Relaxed structures from a DFT study of the CsCl-type IrAl(110) / 3.2 O atoms per nm² / CsCl-type IrAl(110) junction

They can include metastable forms and reference structures, such as a clean host or a free molecule. Learned potentials proposed many of the starting structures, and made any amorphous part.

The stack (49 Al, 49 Ir and 2 O atoms), relaxed in r2SCAN under constraints:
100
Lattice="7.3328 0 0 2.4443 8.6418 0 0 0 33" pbc="T T F"
Ir 3.666 0 6.5
Al 6.111 0.864 6.5
Ir 1.222 1.728 6.5
Al 3.666 2.593 6.5
Ir 6.111 3.457 6.5
Al 1.222 4.321 6.5
Ir 3.666 5.185 6.5
Al 6.111 6.049 6.5
Ir 8.555 6.913 6.5
Al 3.666 7.778 6.5
Ir 0 0 8.617
Al 2.444 0.864 8.617
Ir 4.889 1.728 8.617
Al 7.333 2.593 8.617
Ir 2.444 3.457 8.617
Al 4.889 4.321 8.617
Ir 7.333 5.185 8.617
Al 2.444 6.049 8.617
Ir 4.889 6.913 8.617
Al 7.333 7.778 8.617
Al 6.116 0.862 10.737
Ir 1.209 1.708 10.711
Al 3.666 2.586 10.697
Ir 6.099 3.462 10.732
Al 8.552 4.32 10.722
Ir 3.665 5.176 10.744
Al 6.108 6.056 10.724
Ir 8.583 6.936 10.725
Al 3.671 7.773 10.749
Ir 6.117 8.63 10.673
Al 2.455 0.829 12.841
Ir 4.852 1.732 12.772
Ir 2.422 3.372 12.76
Ir 7.333 5.214 12.771
Ir 4.861 6.935 12.806
Ir 7.328 0.032 12.885
Al 7.295 7.787 12.876
Al 7.255 2.645 12.951
Al 2.474 6.026 12.954
Al 4.835 4.39 13.055
Ir 3.683 0.064 14.988
Al 6.055 0.972 14.985
Ir 1.396 1.654 14.986
Al 3.771 2.691 14.983
O 6.888 2.669 15.009
O 4.894 4.228 14.989
Ir 1.869 4.548 14.988
Al 6.702 4.553 14.986
Ir 8.465 7.023 14.987
Al 3.718 7.626 14.984
Al 4.828 4.395 16.911
Al 7.249 2.649 17.009
Al 2.468 6.029 17.014
Ir 7.325 0.035 17.097
Al 2.45 0.832 17.13
Al 7.292 7.79 17.094
Ir 4.844 1.731 17.209
Ir 2.42 3.372 17.218
Ir 7.326 5.221 17.207
Ir 4.856 6.94 17.174
Al 6.112 0.865 19.228
Ir 6.093 3.465 19.246
Al 8.547 4.323 19.237
Ir 3.66 5.179 19.235
Al 6.102 6.061 19.24
Al 3.665 7.778 19.218
Ir 1.207 1.712 19.272
Al 3.662 2.587 19.27
Ir 8.577 6.94 19.258
Ir 6.112 8.633 19.322
Ir 7.329 0.006 21.371
Al 2.431 0.865 21.379
Ir 4.888 1.74 21.372
Al 7.318 2.598 21.359
Ir 2.434 3.462 21.364
Al 4.883 4.324 21.361
Ir 7.33 5.188 21.356
Al 2.444 6.053 21.358
Ir 4.876 6.902 21.367
Al 7.339 7.776 21.378
Ir 3.661 0.003 23.476
Al 6.106 0.867 23.476
Ir 1.217 1.732 23.476
Al 3.661 2.596 23.476
Ir 6.106 3.46 23.476
Al 8.55 4.324 23.476
Ir 3.661 5.188 23.476
Al 6.106 6.053 23.476
Ir 8.55 6.917 23.476
Al 3.661 7.781 23.476
Ir 7.328 0.003 25.593
Al 2.439 0.867 25.593
Ir 4.884 1.732 25.593
Al 7.328 2.596 25.593
Ir 2.439 3.46 25.593
Al 4.884 4.324 25.593
Ir 7.328 5.188 25.593
Al 2.439 6.053 25.593
Ir 4.884 6.917 25.593
Al 7.328 7.781 25.593

The stack (49 Al, 49 Ir and 2 O atoms), relaxed in r2SCAN under constraints:
100
Lattice="7.3328 0 0 2.4443 8.6418 0 0 0 33" pbc="T T F"
Ir 3.666 0 6.5
Al 6.111 0.864 6.5
Ir 1.222 1.728 6.5
Al 3.666 2.593 6.5
Ir 6.111 3.457 6.5
Al 1.222 4.321 6.5
Ir 3.666 5.185 6.5
Al 6.111 6.049 6.5
Ir 8.555 6.913 6.5
Al 3.666 7.778 6.5
Ir 0 0 8.617
Al 2.444 0.864 8.617
Ir 4.889 1.728 8.617
Al 7.333 2.593 8.617
Ir 2.444 3.457 8.617
Al 4.889 4.321 8.617
Ir 7.333 5.185 8.617
Al 2.444 6.049 8.617
Ir 4.889 6.913 8.617
Al 7.333 7.778 8.617
Ir 3.665 0.015 10.745
Al 6.101 0.871 10.736
Ir 1.227 1.725 10.742
Al 3.679 2.588 10.724
Ir 6.121 3.456 10.735
Al 8.554 4.32 10.703
Ir 3.677 5.211 10.701
Al 6.113 6.058 10.725
Ir 8.543 6.904 10.712
Al 3.678 7.789 10.71
Ir 2.479 3.519 12.763
Al 4.904 4.335 12.825
Ir 7.34 5.174 12.835
Al 2.443 6.076 12.821
Ir 4.904 6.958 12.82
Al 7.358 7.767 12.848
Ir 2.469 8.634 12.814
Ir 4.912 1.729 12.86
Al 7.393 2.561 12.917
Al 2.426 0.969 13.039
Al 6.276 0.851 14.939
Ir 6.08 3.423 14.904
Ir 3.661 5.24 14.864
Al 6.086 6.011 14.948
Al 1.28 4.13 14.983
Ir 8.564 6.838 14.963
Al 3.68 7.87 14.966
Ir 6.209 8.565 14.957
Ir 3.372 2.596 15.104
O 0.732 0.994 15.93
Al 2.426 1.044 16.803
Al 7.305 2.489 16.935
Ir 4.949 1.509 17.049
Al 4.645 4.087 16.975
Ir 7.23 5.052 17.03
Al 2.366 5.761 17.043
Ir 4.775 6.825 17.064
Al 7.226 7.594 17.088
Ir 9.611 8.285 17.291
O 1.673 2.49 17.717
Al 1.224 4.014 18.979
Al 3.609 2.401 19.104
Al 6.016 5.834 19.148
Al 5.959 0.62 19.227
Ir 6.064 3.24 19.157
Ir 3.603 4.958 19.163
Ir 8.434 6.63 19.219
Al 3.578 7.5 19.233
Ir 5.966 8.471 19.175
Ir 1.02 1.353 19.365
Ir 2.353 3.228 21.249
Al 2.348 0.629 21.341
Ir 4.781 1.512 21.294
Al 7.223 2.375 21.325
Al 4.805 4.094 21.294
Ir 7.241 4.941 21.281
Al 2.345 5.797 21.307
Ir 4.808 6.686 21.312
Al 7.226 7.541 21.295
Ir 9.654 8.373 21.347
Al 6.017 0.634 23.412
Ir 1.128 1.498 23.412
Al 3.572 2.362 23.412
Ir 6.017 3.226 23.412
Al 8.461 4.09 23.412
Ir 3.572 4.955 23.412
Al 6.017 5.819 23.412
Ir 8.461 6.683 23.412
Al 3.572 7.547 23.412
Ir 6.017 8.411 23.412
Al 2.35 0.634 25.529
Ir 4.794 1.498 25.529
Al 7.239 2.362 25.529
Ir 2.35 3.226 25.529
Al 4.794 4.09 25.529
Ir 7.239 4.955 25.529
Al 2.35 5.819 25.529
Ir 4.794 6.683 25.529
Al 7.239 7.547 25.529
Ir 9.683 8.411 25.529

The stack (49 Al, 49 Ir and 2 O atoms), relaxed in r2SCAN under constraints:
100
Lattice="7.3328 0 0 2.4443 8.6418 0 0 0 33" pbc="T T F"
Ir 3.666 0 6.5
Al 6.111 0.864 6.5
Ir 1.222 1.728 6.5
Al 3.666 2.593 6.5
Ir 6.111 3.457 6.5
Al 1.222 4.321 6.5
Ir 3.666 5.185 6.5
Al 6.111 6.049 6.5
Ir 8.555 6.913 6.5
Al 3.666 7.778 6.5
Ir 0 0 8.617
Al 2.444 0.864 8.617
Ir 4.889 1.728 8.617
Al 7.333 2.593 8.617
Ir 2.444 3.457 8.617
Al 4.889 4.321 8.617
Ir 7.333 5.185 8.617
Al 2.444 6.049 8.617
Ir 4.889 6.913 8.617
Al 7.333 7.778 8.617
Ir 3.653 0.008 10.736
Al 6.097 0.87 10.722
Ir 1.22 1.734 10.741
Al 3.676 2.587 10.745
Ir 6.114 3.444 10.742
Al 8.549 4.306 10.707
Ir 3.681 5.196 10.711
Al 6.107 6.048 10.722
Ir 8.547 6.883 10.689
Al 3.67 7.782 10.709
Ir 2.425 3.481 12.826
Al 4.874 4.329 12.84
Ir 7.325 5.145 12.81
Al 2.456 6.043 12.809
Al 7.342 7.754 12.789
Ir 9.742 8.592 12.754
Ir 4.857 1.724 12.873
Ir 4.899 6.955 12.851
Al 2.366 0.919 12.972
Al 7.354 2.501 13.023
Ir 3.678 5.275 14.932
Al 6.141 6.065 14.925
Ir 8.582 6.872 14.863
Ir 6.374 8.577 14.935
Al 3.494 2.644 14.96
Ir 6.031 3.534 14.959
Al 1.215 4.274 14.962
Al 3.584 7.968 15.009
Ir 6.438 0.908 15.109
O 2.075 0.995 15.095
Al 7.363 2.559 16.923
Al 2.459 0.993 16.95
Ir 4.836 1.919 17.035
Al 2.516 6.255 17.017
Ir 5.004 7.015 16.997
Al 7.61 7.978 17.013
Ir 2.456 3.641 17.107
Al 4.916 4.465 17.06
Ir 7.399 5.277 17.057
O 0.723 0.929 17.589
Al 3.631 8.041 18.909
Ir 3.683 0.181 19.133
Al 6.13 1.027 19.088
Al 6.173 6.237 19.127
Ir 8.605 7.093 19.149
Al 3.751 2.804 19.154
Ir 6.191 3.615 19.153
Al 8.615 4.544 19.17
Ir 3.741 5.408 19.174
Ir 1.358 2.041 19.295
Ir 0.056 0.189 21.216
Ir 4.939 7.117 21.242
Al 2.509 1.042 21.281
Ir 4.947 1.91 21.252
Al 7.384 2.784 21.297
Ir 2.517 3.673 21.291
Al 4.949 4.517 21.267
Ir 7.377 5.37 21.272
Al 2.505 6.255 21.276
Al 7.379 7.964 21.261
Ir 3.719 0.19 23.371
Al 6.163 1.054 23.371
Ir 1.275 1.918 23.371
Al 3.719 2.782 23.371
Ir 6.163 3.647 23.371
Al 8.608 4.511 23.371
Ir 3.719 5.375 23.371
Al 6.163 6.239 23.371
Ir 8.608 7.103 23.371
Al 3.719 7.967 23.371
Ir 7.386 0.19 25.488
Al 2.497 1.054 25.488
Ir 4.941 1.918 25.488
Al 7.386 2.782 25.488
Ir 2.497 3.647 25.488
Al 4.941 4.511 25.488
Ir 7.386 5.375 25.488
Al 2.497 6.239 25.488
Ir 4.941 7.103 25.488
Al 7.386 7.967 25.488

The stack (50 Al, 50 Ir and 2 O atoms), relaxed in r2SCAN under constraints:
102
Lattice="7.3328 0 0 2.4443 8.6418 0 0 0 33" pbc="T T F"
Ir 3.666 0 6.5
Al 6.111 0.864 6.5
Ir 1.222 1.728 6.5
Al 3.666 2.593 6.5
Ir 6.111 3.457 6.5
Al 1.222 4.321 6.5
Ir 3.666 5.185 6.5
Al 6.111 6.049 6.5
Ir 8.555 6.913 6.5
Al 3.666 7.778 6.5
Ir 0 0 8.617
Al 2.444 0.864 8.617
Ir 4.889 1.728 8.617
Al 7.333 2.593 8.617
Ir 2.444 3.457 8.617
Al 4.889 4.321 8.617
Ir 7.333 5.185 8.617
Al 2.444 6.049 8.617
Ir 4.889 6.913 8.617
Al 7.333 7.778 8.617
Ir 3.666 0 10.745
Al 6.115 0.865 10.703
Ir 1.224 1.73 10.742
Al 3.668 2.594 10.703
Ir 6.112 3.462 10.741
Al 8.552 4.327 10.704
Ir 3.669 5.188 10.742
Al 6.111 6.054 10.711
Ir 8.558 6.918 10.743
Al 3.672 7.777 10.708
Ir 0.006 -0.001 12.845
Ir 4.896 1.728 12.827
Al 7.336 2.6 12.843
Ir 2.444 3.462 12.83
Al 4.892 4.335 12.85
Ir 7.338 5.2 12.842
Al 2.442 6.054 12.847
Al 7.334 7.774 12.848
Al 2.448 0.86 12.852
Ir 4.889 6.918 12.857
Al 6.154 0.841 14.939
Al 3.673 2.61 14.9
Ir 6.133 3.491 14.915
Ir 3.649 5.219 14.942
Ir 1.237 1.729 14.96
Al 8.528 4.338 14.961
Al 6.082 6.041 15.015
Ir 8.535 6.906 14.98
Al 3.655 7.753 15
Ir 6.128 8.634 14.973
Ir 4.988 1.841 16.845
Ir 2.476 3.532 16.923
Al 2.372 0.645 16.994
Al 7.332 2.517 17.134
Al 4.858 4.273 17.138
Al 7.295 7.609 17.136
Ir 9.739 8.568 17.126
Ir 7.264 5.079 17.16
Al 2.353 5.998 17.176
Ir 4.817 6.796 17.219
O 4.523 0.388 18.237
O 2.452 1.892 18.25
Ir 5.94 3.182 19.281
Ir 3.472 4.899 19.309
Al 5.912 0.547 19.421
Al 8.365 4.048 19.364
Al 5.914 5.705 19.375
Ir 8.338 6.587 19.414
Al 3.393 7.45 19.369
Al 3.576 2.385 19.528
Ir 0.903 1.303 19.561
Ir 5.75 8.135 19.656
Ir 4.616 1.352 21.532
Ir 2.179 3.096 21.514
Al 4.645 3.968 21.539
Ir 7.082 4.805 21.53
Al 2.197 5.678 21.538
Al 2.152 0.487 21.617
Al 7.042 2.24 21.551
Ir 4.594 6.503 21.578
Al 7.077 7.375 21.595
Ir 9.475 8.265 21.564
Al 5.839 0.487 23.665
Ir 0.951 1.351 23.665
Al 3.395 2.215 23.665
Ir 5.839 3.079 23.665
Al 8.283 3.944 23.665
Ir 3.395 4.808 23.665
Al 5.839 5.672 23.665
Ir 8.283 6.536 23.665
Al 3.395 7.4 23.665
Ir 5.839 8.264 23.665
Al 2.173 0.487 25.782
Ir 4.617 1.351 25.782
Al 7.061 2.215 25.782
Ir 2.173 3.079 25.782
Al 4.617 3.944 25.782
Ir 7.061 4.808 25.782
Al 2.173 5.672 25.782
Ir 4.617 6.536 25.782
Al 7.061 7.4 25.782
Ir 9.505 8.264 25.782

The stack (48 Al, 48 Ir and 2 O atoms), relaxed in r2SCAN under constraints:
98
Lattice="7.3328 0 0 2.4443 8.6418 0 0 0 33" pbc="T T F"
Ir 3.666 0 6.5
Al 6.111 0.864 6.5
Ir 1.222 1.728 6.5
Al 3.666 2.593 6.5
Ir 6.111 3.457 6.5
Al 1.222 4.321 6.5
Ir 3.666 5.185 6.5
Al 6.111 6.049 6.5
Ir 8.555 6.913 6.5
Al 3.666 7.778 6.5
Ir 0 0 8.617
Al 2.444 0.864 8.617
Ir 4.889 1.728 8.617
Al 7.333 2.593 8.617
Ir 2.444 3.457 8.617
Al 4.889 4.321 8.617
Ir 7.333 5.185 8.617
Al 2.444 6.049 8.617
Ir 4.889 6.913 8.617
Al 7.333 7.778 8.617
Al 6.135 0.863 10.704
Ir 1.222 1.729 10.704
Al 3.657 2.607 10.722
Ir 6.107 3.462 10.713
Al 8.549 4.33 10.734
Ir 3.665 5.173 10.737
Al 6.092 6.04 10.743
Ir 8.567 6.941 10.699
Ir 6.111 8.622 10.697
Al 3.682 7.76 10.761
Ir 4.887 1.697 12.72
Ir 0.012 0.034 12.815
Al 2.452 0.833 12.838
Ir 2.422 3.419 12.803
Ir 7.338 5.173 12.774
Al 2.407 6.068 12.833
Al 7.306 2.632 12.919
Ir 4.865 6.871 12.859
Al 7.3 7.733 12.858
Al 4.966 4.282 13.172
Al 6.084 1.029 14.945
Ir 1.3 1.698 14.912
Ir 8.548 7.039 14.923
Ir 6.132 8.628 14.91
Ir 3.947 2.653 14.976
Al 8.175 4.413 15.043
Ir 3.334 5.165 14.953
Al 3.753 7.667 15.058
O 6.724 4 15.976
Al 5.142 4.517 16.626
Al 7.018 7.411 16.925
Ir 7.259 0.002 17.037
Al 2.372 0.724 17.033
Al 7.282 2.637 17
Al 2.322 6.033 17.045
Ir 2.446 3.417 17.056
Ir 4.772 1.549 17.151
O 5.842 6.08 17.187
Al 8.389 4.313 19.022
Al 5.973 5.965 18.98
Al 3.625 7.69 19.042
Ir 1.139 1.688 19.146
Al 3.578 2.537 19.144
Ir 8.462 6.888 19.129
Al 6.045 0.798 19.165
Ir 5.99 3.377 19.155
Ir 3.524 5.109 19.164
Ir 6.03 8.582 19.208
Al 2.352 0.803 21.249
Al 7.227 2.547 21.236
Al 4.782 4.265 21.239
Ir 7.231 5.136 21.221
Al 2.345 5.99 21.225
Ir 4.789 6.843 21.235
Ir 4.792 1.673 21.309
Ir 2.324 3.382 21.267
Al 7.243 7.714 21.253
Ir 9.701 8.599 21.261
Al 6.015 0.809 23.356
Ir 1.126 1.673 23.356
Al 3.57 2.538 23.356
Ir 6.015 3.402 23.356
Al 8.459 4.266 23.356
Ir 3.57 5.13 23.356
Al 6.015 5.994 23.356
Ir 8.459 6.858 23.356
Al 3.57 7.723 23.356
Ir 6.015 8.587 23.356
Al 2.348 0.809 25.473
Ir 4.793 1.673 25.473
Al 7.237 2.538 25.473
Ir 2.348 3.402 25.473
Al 4.793 4.266 25.473
Ir 7.237 5.13 25.473
Al 2.348 5.994 25.473
Ir 4.793 6.858 25.473
Al 7.237 7.723 25.473
Ir 9.681 8.587 25.473

One of the parted halves (24 Al and 25 Ir atoms), relaxed in r2SCAN with the first 20 atoms held:
49
Lattice="7.3328 0 0 2.4443 8.6418 0 0 0 33" pbc="T T F"
Ir 3.666 0 6.5
Al 6.111 0.864 6.5
Ir 1.222 1.728 6.5
Al 3.666 2.593 6.5
Ir 6.111 3.457 6.5
Al 1.222 4.321 6.5
Ir 3.666 5.185 6.5
Al 6.111 6.049 6.5
Ir 8.555 6.913 6.5
Al 3.666 7.778 6.5
Ir 0 0 8.617
Al 2.444 0.864 8.617
Ir 4.889 1.728 8.617
Al 7.333 2.593 8.617
Ir 2.444 3.457 8.617
Al 4.889 4.321 8.617
Ir 7.333 5.185 8.617
Al 2.444 6.049 8.617
Ir 4.889 6.913 8.617
Al 7.333 7.778 8.617
Al 6.099 0.875 10.75
Ir 1.218 1.721 10.709
Al 3.666 2.592 10.739
Ir 6.114 3.463 10.709
Al 1.233 4.31 10.75
Ir 3.667 5.189 10.712
Al 6.111 6.049 10.719
Ir 8.555 6.913 10.717
Al 3.664 7.778 10.719
Ir 6.109 8.638 10.711
Ir 4.896 1.732 12.809
Ir 2.435 3.452 12.809
Ir 7.318 5.198 12.783
Ir 4.888 6.913 12.768
Ir 2.457 8.627 12.783
Al 2.467 0.889 12.855
Al 7.332 2.592 12.875
Al 4.864 4.295 12.855
Al 2.437 6.042 12.873
Al 7.337 7.784 12.873
Ir 1.216 1.654 14.826
Ir 6.115 3.532 14.826
Ir 3.708 5.212 14.823
Ir 6.068 8.615 14.824
Ir 8.555 6.914 14.865
Al 6.123 0.879 14.995
Al 8.54 4.305 14.995
Al 6.115 6.114 15.069
Al 3.66 7.713 15.07

One of the parted halves (25 Al, 24 Ir and 2 O atoms), relaxed in r2SCAN with the first 20 atoms held:
51
Lattice="7.3328 0 0 2.4443 8.6418 0 0 0 33" pbc="T T F"
Al 6.152 0.792 23.427
Ir 1.263 1.656 23.427
Al 3.708 2.521 23.427
Ir 6.152 3.385 23.427
Al 1.263 4.249 23.427
Ir 3.708 5.113 23.427
Al 6.152 5.977 23.427
Ir 8.596 6.841 23.427
Al 3.708 7.706 23.427
Ir 6.152 8.57 23.427
Al 2.486 0.792 25.544
Ir 4.93 1.656 25.544
Al 7.374 2.521 25.544
Ir 2.486 3.385 25.544
Al 4.93 4.249 25.544
Ir 7.374 5.113 25.544
Al 2.486 5.977 25.544
Ir 4.93 6.841 25.544
Al 7.374 7.706 25.544
Ir 2.486 8.57 25.544
O 1.132 1.407 16.082
O 3.838 5.362 16.083
Al 2.587 0.844 16.967
Al 7.464 2.612 16.961
Al 4.838 4.156 16.961
Al 2.383 5.925 16.967
Al 7.373 7.705 17.001
Ir 5.014 1.635 17.205
Ir 7.289 5.133 17.205
Ir 4.945 6.899 17.239
Ir 2.469 8.511 17.239
Al 3.648 2.571 19.045
Al 1.323 4.197 19.045
Al 6.159 0.778 19.222
Ir 6.152 3.384 19.237
Al 6.145 5.991 19.222
Ir 8.6 6.822 19.229
Al 3.707 7.705 19.221
Ir 6.148 8.589 19.229
Ir 1.265 1.665 19.265
Ir 3.706 5.103 19.265
Al 2.487 0.8 21.319
Ir 4.918 1.66 21.31
Al 7.369 2.522 21.315
Ir 2.486 3.384 21.322
Al 4.935 4.247 21.315
Ir 7.385 5.109 21.31
Al 2.484 5.969 21.319
Ir 4.941 6.861 21.345
Al 7.374 7.705 21.309
Ir 2.474 8.55 21.345

One of the parted halves (25 Al, 25 Ir and 1 O atoms), relaxed in r2SCAN with the first 20 atoms held:
51
Lattice="7.3328 0 0 2.4443 8.6418 0 0 0 33" pbc="T T F"
Ir 3.666 0 6.5
Al 6.111 0.864 6.5
Ir 1.222 1.728 6.5
Al 3.666 2.593 6.5
Ir 6.111 3.457 6.5
Al 1.222 4.321 6.5
Ir 3.666 5.185 6.5
Al 6.111 6.049 6.5
Ir 8.555 6.913 6.5
Al 3.666 7.778 6.5
Ir 0 0 8.617
Al 2.444 0.864 8.617
Ir 4.889 1.728 8.617
Al 7.333 2.593 8.617
Ir 2.444 3.457 8.617
Al 4.889 4.321 8.617
Ir 7.333 5.185 8.617
Al 2.444 6.049 8.617
Ir 4.889 6.913 8.617
Al 7.333 7.778 8.617
Ir 3.666 0 10.722
Al 6.111 0.866 10.733
Ir 1.222 1.729 10.714
Al 3.664 2.596 10.729
Ir 6.11 3.458 10.718
Al 1.224 4.322 10.729
Ir 3.67 5.191 10.712
Al 6.116 6.05 10.73
Ir 8.559 6.918 10.721
Al 3.667 7.782 10.73
Ir 0.004 0.008 12.804
Ir 4.886 1.74 12.795
Ir 2.443 3.458 12.803
Ir 7.338 5.183 12.795
Ir 4.899 6.922 12.789
Al 2.448 0.867 12.867
Al 7.329 2.596 12.864
Al 4.885 4.322 12.858
Al 2.438 6.049 12.859
Al 7.345 7.778 12.872
Ir 3.686 0.02 14.848
Ir 1.172 1.67 14.834
Ir 6.099 3.478 14.845
Ir 3.744 5.302 14.829
Ir 8.574 6.897 14.863
Al 6.109 0.851 15.07
Al 3.683 2.61 15.148
Al 6.151 6.083 15.105
Al 3.674 7.808 15.094
Al 8.557 4.35 15.162
O 2.225 3.152 16.091

One of the parted halves (25 Al, 25 Ir and 1 O atoms), relaxed in r2SCAN with the first 20 atoms held:
51
Lattice="7.3328 0 0 2.4443 8.6418 0 0 0 33" pbc="T T F"
Ir 3.666 0 6.5
Al 6.111 0.864 6.5
Ir 1.222 1.728 6.5
Al 3.666 2.593 6.5
Ir 6.111 3.457 6.5
Al 1.222 4.321 6.5
Ir 3.666 5.185 6.5
Al 6.111 6.049 6.5
Ir 8.555 6.913 6.5
Al 3.666 7.778 6.5
Ir 0 0 8.617
Al 2.444 0.864 8.617
Ir 4.889 1.728 8.617
Al 7.333 2.593 8.617
Ir 2.444 3.457 8.617
Al 4.889 4.321 8.617
Ir 7.333 5.185 8.617
Al 2.444 6.049 8.617
Ir 4.889 6.913 8.617
Al 7.333 7.778 8.617
Ir 3.666 0.001 10.717
Al 6.113 0.865 10.729
Ir 1.226 1.734 10.712
Al 3.672 2.593 10.73
Ir 6.115 3.461 10.721
Al 8.555 4.325 10.73
Ir 3.666 5.184 10.722
Al 6.111 6.051 10.733
Ir 8.555 6.914 10.714
Al 3.665 7.781 10.729
Ir 7.332 0.001 12.803
Ir 4.894 1.725 12.795
Ir 2.455 3.464 12.789
Ir 7.336 5.192 12.803
Ir 4.886 6.924 12.795
Al 2.442 0.864 12.858
Al 7.327 2.592 12.859
Al 4.9 4.32 12.872
Al 2.448 6.051 12.867
Al 7.329 7.78 12.864
Ir 3.655 0.021 14.845
Ir 1.3 1.842 14.829
Ir 3.685 5.204 14.848
Ir 8.505 6.853 14.834
Ir 6.13 3.439 14.863
Al 3.706 2.626 15.104
Al 1.23 4.349 15.094
Al 6.109 6.035 15.07
Al 3.683 7.794 15.148
Al 6.112 0.892 15.161
O 9.556 8.333 16.089

One of the parted halves (24 Al, 24 Ir and 1 O atoms), relaxed in r2SCAN with the first 20 atoms held:
49
Lattice="7.3328 0 0 2.4443 8.6418 0 0 0 33" pbc="T T F"
Al 6.152 0.792 23.427
Ir 1.263 1.656 23.427
Al 3.708 2.521 23.427
Ir 6.152 3.385 23.427
Al 1.263 4.249 23.427
Ir 3.708 5.113 23.427
Al 6.152 5.977 23.427
Ir 8.596 6.841 23.427
Al 3.708 7.706 23.427
Ir 6.152 8.57 23.427
Al 2.486 0.792 25.544
Ir 4.93 1.656 25.544
Al 7.374 2.521 25.544
Ir 2.486 3.385 25.544
Al 4.93 4.249 25.544
Ir 7.374 5.113 25.544
Al 2.486 5.977 25.544
Ir 4.93 6.841 25.544
Al 7.374 7.706 25.544
Ir 2.486 8.57 25.544
O 3.796 5.296 16.056
Al 4.847 4.207 17.012
Al 2.385 5.868 16.981
Al 7.42 2.509 17.143
Al 7.354 7.712 17.069
Ir 5.086 1.69 17.214
Ir 7.294 5.115 17.223
Ir 2.461 8.444 17.249
Ir 4.912 6.83 17.274
Al 3.627 2.539 19.008
Al 1.319 4.188 19.063
Al 6.158 0.771 19.217
Ir 1.256 1.671 19.237
Al 6.142 5.995 19.232
Al 3.729 7.73 19.221
Ir 6.148 8.593 19.198
Ir 6.133 3.4 19.274
Ir 3.692 5.096 19.276
Ir 8.599 6.793 19.263
Al 2.495 0.797 21.304
Ir 4.922 1.666 21.315
Al 7.382 2.508 21.301
Ir 2.486 3.379 21.319
Al 4.925 4.249 21.329
Ir 7.378 5.104 21.323
Al 2.481 5.965 21.33
Al 7.357 7.72 21.287
Ir 2.476 8.544 21.345
Ir 4.935 6.858 21.354

One of the parted halves (29 Al, 29 Ir and 2 O atoms), relaxed in r2SCAN with the first 20 atoms held:
60
Lattice="7.3328 0 0 2.4443 8.6418 0 0 0 33" pbc="T T F"
Ir 3.666 0 6.5
Al 6.111 0.864 6.5
Ir 1.222 1.728 6.5
Al 3.666 2.593 6.5
Ir 6.111 3.457 6.5
Al 1.222 4.321 6.5
Ir 3.666 5.185 6.5
Al 6.111 6.049 6.5
Ir 8.555 6.913 6.5
Al 3.666 7.778 6.5
Ir 0 0 8.617
Al 2.444 0.864 8.617
Ir 4.889 1.728 8.617
Al 7.333 2.593 8.617
Ir 2.444 3.457 8.617
Al 4.889 4.321 8.617
Ir 7.333 5.185 8.617
Al 2.444 6.049 8.617
Ir 4.889 6.913 8.617
Al 7.333 7.778 8.617
Ir 3.663 0.004 10.707
Al 6.091 0.875 10.734
Ir 1.216 1.723 10.725
Al 3.658 2.597 10.739
Ir 6.112 3.464 10.724
Ir 3.671 5.182 10.723
Al 6.12 6.04 10.725
Ir 8.548 6.903 10.71
Al 3.666 7.775 10.702
Al 1.233 4.308 10.752
Ir 4.883 1.726 12.813
Ir 2.432 3.457 12.846
Ir 7.328 5.188 12.838
Al 2.434 6.029 12.844
Ir 4.894 6.927 12.777
Ir 2.445 8.607 12.777
Al 2.464 0.896 12.874
Al 7.317 2.603 12.864
Al 4.869 4.288 12.89
Al 7.326 7.784 12.854
Ir 3.662 0.022 14.907
Al 6.113 0.861 14.883
Ir 1.189 1.703 14.884
Ir 6.091 3.458 14.922
Ir 3.652 5.209 14.892
Al 6.095 6.079 14.927
Ir 8.553 6.891 14.906
Al 3.668 7.756 14.923
Al 1.305 4.214 15.114
Ir 4.957 1.732 16.849
Ir 7.25 5.218 16.941
Ir 4.89 6.976 16.921
Ir 9.758 8.584 16.909
Al 2.525 1.023 17.041
Al 4.732 4.233 17.079
Al 2.34 5.981 17.145
Al 7.319 7.804 17.078
Al 7.391 2.684 17.175
O 1.085 1.479 18.032
O 3.791 5.427 18.05

One of the parted halves (20 Al and 20 Ir atoms), relaxed in r2SCAN with the first 20 atoms held:
40
Lattice="7.3328 0 0 2.4443 8.6418 0 0 0 33" pbc="T T F"
Al 6.152 0.792 23.427
Ir 1.263 1.656 23.427
Al 3.708 2.521 23.427
Ir 6.152 3.385 23.427
Al 1.263 4.249 23.427
Ir 3.708 5.113 23.427
Al 6.152 5.977 23.427
Ir 8.596 6.841 23.427
Al 3.708 7.706 23.427
Ir 6.152 8.57 23.427
Al 2.486 0.792 25.544
Ir 4.93 1.656 25.544
Al 7.374 2.521 25.544
Ir 2.486 3.385 25.544
Al 4.93 4.249 25.544
Ir 7.374 5.113 25.544
Al 2.486 5.977 25.544
Ir 4.93 6.841 25.544
Al 7.374 7.706 25.544
Ir 2.486 8.57 25.544
Al 6.15 0.791 19.092
Al 3.706 2.519 19.093
Al 1.262 4.247 19.092
Al 6.15 5.976 19.092
Al 3.706 7.703 19.093
Ir 1.263 1.655 19.298
Ir 6.15 3.383 19.297
Ir 3.707 5.112 19.297
Ir 8.595 6.84 19.297
Ir 6.15 8.569 19.298
Al 2.485 0.791 21.292
Al 7.373 2.52 21.292
Al 4.929 4.248 21.292
Al 2.485 5.976 21.292
Al 7.373 7.705 21.292
Ir 4.929 1.655 21.366
Ir 2.485 3.384 21.366
Ir 7.374 5.112 21.366
Ir 4.929 6.841 21.366
Ir 2.485 8.569 21.366
